Relaxed structures from a DFT study of these cases:
- interstitial N in RhSi (P213)
- off-center N on Si's site in RhSi (P213)
- off-center N on Rh's site in RhSi (P213)

They can include metastable forms and reference structures, such as a clean host or a free molecule. Learned potentials proposed many of the starting structures, and made any amorphous part.

A periodic cell (NRh107Si108), relaxed in r2SCAN:
216
Lattice="14.0495 0 0 0 14.0495 0 0 0 14.0495" pbc="T T T"
Si 1.333 2.976 0.618
Rh 0.579 0.638 0.662
Rh 10.091 0.696 0.72
Rh 5.351 0.892 0.75
Si 10.964 3.086 0.732
Rh 0.695 5.384 0.701
Rh 10.076 5.404 0.717
Si 1.604 7.781 0.72
Si 10.973 7.772 0.739
Rh 5.404 10.048 0.706
Rh 0.728 10.086 0.716
Rh 10.076 10.078 0.712
Si 10.969 12.434 0.749
Si 6.257 12.475 0.739
Si 6.451 3.069 0.798
Rh 5.551 5.339 0.776
Si 6.311 7.763 0.756
Si 1.656 12.506 0.78
N 3.901 4.01 1.051
Si 2.971 5.453 1.545
Si 7.783 0.742 1.608
Si 12.417 0.717 1.607
Si 3.538 2.302 1.58
Rh 13.267 3.046 1.639
Si 12.43 5.433 1.602
Rh 3.992 7.691 1.618
Rh 13.347 7.737 1.622
Rh 8.665 7.752 1.638
Si 3.088 10.098 1.595
Si 7.758 10.112 1.601
Si 12.453 10.098 1.6
Rh 4.009 12.364 1.647
Rh 8.653 12.414 1.631
Rh 8.71 3.045 1.667
Si 7.822 5.434 1.658
Rh 13.327 12.387 1.651
Si 0.759 1.536 3.02
Rh 1.59 3.905 3.004
Rh 6.318 13.384 3.021
Si 10.126 1.584 3.106
Si 5.465 1.659 3.099
Rh 6.352 3.957 3.116
Rh 10.996 3.98 3.082
Si 0.741 6.258 3.072
Si 5.46 6.269 3.09
Si 10.122 6.298 3.098
Rh 1.647 8.621 3.055
Rh 6.317 8.65 3.064
Rh 11.003 8.657 3.058
Si 0.756 10.964 3.073
Si 5.423 10.965 3.084
Si 10.106 10.965 3.086
Rh 1.628 13.331 3.061
Rh 10.991 13.32 3.074
Si 3.918 13.375 3.85
Rh 3.082 1.743 3.902
Rh 3.106 6.205 3.906
Si 3.944 8.607 3.93
Si 8.632 8.641 3.95
Si 13.322 8.624 3.94
Si 8.626 13.309 3.948
Si 13.326 13.301 3.94
Rh 7.771 1.625 4.001
Rh 12.43 1.61 3.975
Si 4.031 3.937 4.045
Si 8.67 3.942 3.983
Si 13.302 3.928 3.951
Rh 7.765 6.316 3.993
Rh 12.435 6.309 3.969
Rh 3.053 10.994 3.962
Rh 7.725 11.002 3.971
Rh 12.425 10.983 3.981
Rh 0.753 0.721 5.381
Rh 5.372 0.716 5.374
Rh 10.096 0.708 5.418
Si 1.607 3.073 5.409
Si 10.98 3.075 5.434
Rh 0.733 5.387 5.372
Rh 10.098 5.41 5.42
Si 1.62 7.744 5.398
Si 6.294 7.776 5.428
Si 10.979 7.772 5.427
Rh 0.726 10.072 5.386
Rh 5.392 10.078 5.395
Rh 10.08 10.082 5.402
Si 10.973 12.44 5.431
Si 1.622 12.454 5.406
Si 6.272 12.465 5.406
Si 6.304 3.067 5.465
Rh 5.443 5.424 5.453
Si 3.084 0.734 6.291
Si 7.765 0.733 6.295
Si 12.466 0.73 6.285
Rh 3.981 3.038 6.341
Rh 8.665 3.054 6.331
Rh 13.346 3.052 6.306
Si 3.089 5.412 6.279
Si 7.789 5.426 6.311
Si 12.462 5.422 6.288
Rh 3.953 7.727 6.276
Rh 13.353 7.728 6.306
Rh 8.658 7.751 6.32
Si 3.086 10.113 6.275
Si 7.76 10.112 6.289
Si 12.463 10.102 6.284
Rh 3.975 12.43 6.299
Rh 8.644 12.424 6.309
Rh 13.352 12.427 6.302
Rh 1.632 3.966 7.731
Rh 11 3.968 7.742
Rh 1.642 8.653 7.727
Rh 6.299 8.654 7.741
Rh 10.998 8.654 7.74
Rh 1.631 13.327 7.738
Rh 6.302 13.342 7.741
Rh 10.993 13.324 7.742
Si 0.746 1.595 7.757
Si 5.425 1.592 7.783
Si 10.109 1.593 7.77
Rh 6.316 3.962 7.76
Si 0.748 6.285 7.758
Si 5.424 6.295 7.781
Si 10.111 6.291 7.773
Si 0.747 10.964 7.755
Si 5.419 10.976 7.763
Si 10.102 10.967 7.766
Rh 12.419 1.621 8.646
Si 3.945 3.943 8.637
Si 8.627 3.943 8.637
Si 13.312 3.94 8.62
Rh 3.063 6.31 8.64
Rh 12.427 6.312 8.648
Si 3.946 8.63 8.618
Si 8.623 8.634 8.63
Si 13.318 8.626 8.616
Rh 12.426 10.988 8.642
Si 3.944 13.306 8.632
Si 8.621 13.307 8.628
Si 13.31 13.302 8.618
Rh 3.052 1.62 8.664
Rh 7.736 1.621 8.663
Rh 7.737 6.318 8.659
Rh 3.062 11 8.654
Rh 7.732 10.998 8.654
Rh 0.704 0.702 10.064
Rh 5.395 0.713 10.104
Rh 10.072 0.711 10.083
Si 1.586 3.077 10.093
Si 6.272 3.076 10.12
Si 10.956 3.079 10.099
Rh 0.713 5.405 10.072
Rh 5.399 5.398 10.089
Rh 10.073 5.401 10.077
Si 1.604 7.771 10.096
Si 6.282 7.771 10.109
Si 10.963 7.766 10.103
Rh 0.711 10.08 10.071
Rh 5.397 10.089 10.084
Rh 10.072 10.084 10.083
Si 1.603 12.438 10.108
Si 10.958 12.439 10.102
Si 6.277 12.457 10.126
Si 3.083 0.729 10.98
Si 7.754 0.735 10.979
Si 12.434 0.73 10.956
Rh 3.95 3.061 10.99
Rh 8.632 3.065 10.995
Rh 13.324 3.055 10.974
Si 3.071 5.436 10.95
Si 7.751 5.419 10.974
Si 12.441 5.427 10.956
Rh 3.968 7.748 10.982
Rh 8.647 7.737 11.001
Rh 13.33 7.743 10.984
Si 3.083 10.118 10.972
Si 7.754 10.11 10.972
Si 12.445 10.104 10.961
Rh 3.979 12.428 11.023
Rh 8.629 12.428 10.999
Rh 13.324 12.412 10.983
Si 0.699 1.56 12.413
Si 10.102 1.593 12.435
Rh 1.593 3.97 12.402
Rh 10.973 3.982 12.408
Si 0.728 6.299 12.433
Si 5.423 6.262 12.446
Si 10.1 6.293 12.446
Rh 6.308 8.648 12.419
Rh 1.618 8.666 12.407
Rh 10.989 8.654 12.418
Si 10.094 10.966 12.448
Rh 1.619 13.328 12.402
Rh 10.981 13.318 12.418
Si 5.385 1.625 12.48
Rh 6.282 3.937 12.459
Si 0.739 10.976 12.454
Si 5.414 10.979 12.463
Rh 6.285 13.373 12.483
Rh 7.786 1.617 13.329
Rh 12.376 1.645 13.304
Si 8.629 3.948 13.309
Si 3.86 3.998 13.277
Si 13.266 3.954 13.279
Rh 3.057 6.345 13.3
Rh 7.724 6.309 13.34
Rh 12.419 6.317 13.33
Si 3.946 8.639 13.3
Si 8.618 8.632 13.309
Si 13.311 8.634 13.305
Rh 3.051 10.999 13.34
Rh 7.725 10.998 13.338
Rh 12.418 10.982 13.334
Si 8.622 13.3 13.322
Si 13.28 13.281 13.293
Rh 2.978 1.629 13.359
Si 3.895 13.362 13.41
